Relaxed crystal structures

K3Zn2MnF9 (P4/mmm), relaxed in r2SCAN+U:
{"group": "P4/mmm", "cell": {"a": 4.103, "c": 12.263}, "sites": [["K", "1a", 0, 0, 0], ["K", "2g", 0, 0, 0.3261], ["Zn", "2h", 0.5, 0.5, 0.1633], ["Mn", "1d", 0.5, 0.5, 0.5], ["F", "1c", 0.5, 0.5, 0], ["F", "2e", 0, 0.5, 0.5], ["F", "2h", 0.5, 0.5, 0.3259], ["F", "4i", 0, 0.5, 0.1634]]}

K5Mn3F12 (P4/m), relaxed in r2SCAN+U:
{"group": "P4/m", "cell": {"a": 5.917, "c": 8.861}, "sites": [["Mn", "1a", 0, 0, 0], ["Mn", "1c", 0.5, 0.5, 0], ["Mn", "1b", 0, 0, 0.5], ["K", "1d", 0.5, 0.5, 0.5], ["K", "4i", 0, 0.5, 0.2324], ["F", "4j", 0.2124, 0.2807, 0], ["F", "4k", 0.2882, 0.1206, 0.5], ["F", "2g", 0, 0, 0.2497], ["F", "2h", 0.5, 0.5, 0.2283]]}

K4Mn3F11 (P4mm), relaxed in r2SCAN+U:
{"group": "P4mm", "cell": {"a": 5.833, "c": 8.444}, "sites": [["Mn", "1a", 0, 0, 0], ["Mn", "1b", 0.5, 0.5, 0.0243], ["Mn", "1a", 0, 0, 0.5095], ["K", "2c", 0.5, 0, 0.2913], ["K", "2c", 0.5, 0, 0.7438], ["F", "4d", 0.2552, 0.2552, 0.9735], ["F", "4d", 0.2244, 0.2244, 0.5106], ["F", "1a", 0, 0, 0.2484], ["F", "1a", 0, 0, 0.7534], ["F", "1b", 0.5, 0.5, 0.2555]]}

K4Mn3F12 (I4/mmm), relaxed in r2SCAN+U:
{"group": "I4/mmm", "cell": {"a": 8.15, "c": 8.478}, "sites": [["Mn", "2a", 0, 0, 0], ["Mn", "4c", 0, 0.5, 0], ["K", "8f", 0.25, 0.25, 0.25], ["F", "8i", 0.2615, 0, 0], ["F", "8j", 0.2233, 0.5, 0], ["F", "4d", 0, 0.5, 0.25], ["F", "4e", 0, 0, 0.2258]]}

K4Mn3F11 (Pm), relaxed in r2SCAN+U:
{"group": "Pm", "cell": {"a": 5.862, "b": 5.818, "c": 8.403, "beta": 89.96}, "sites": [["Mn", "1a", 0, 0, 0], ["Mn", "1b", 0.4891, 0.5, 0.0235], ["Mn", "1a", -0.0062, 0, 0.509], ["K", "1a", 0.4931, 0, 0.2875], ["K", "1b", 0.9911, 0.5, 0.2853], ["K", "1a", 0.4944, 0, 0.739], ["K", "1b", -0.0105, 0.5, 0.7423], ["F", "2c", 0.2545, 0.2534, 0.9537], ["F", "2c", 0.7447, 0.2571, 1.0007], ["F", "2c", 0.2161, 0.2241, 0.5239], ["F", "2c", 0.7707, 0.2252, 0.4977], ["F", "1a", 0.0263, 0, 0.2486], ["F", "1a", 0.9515, 0, 0.7546], ["F", "1b", 0.4437, 0.5, 0.2535]]}
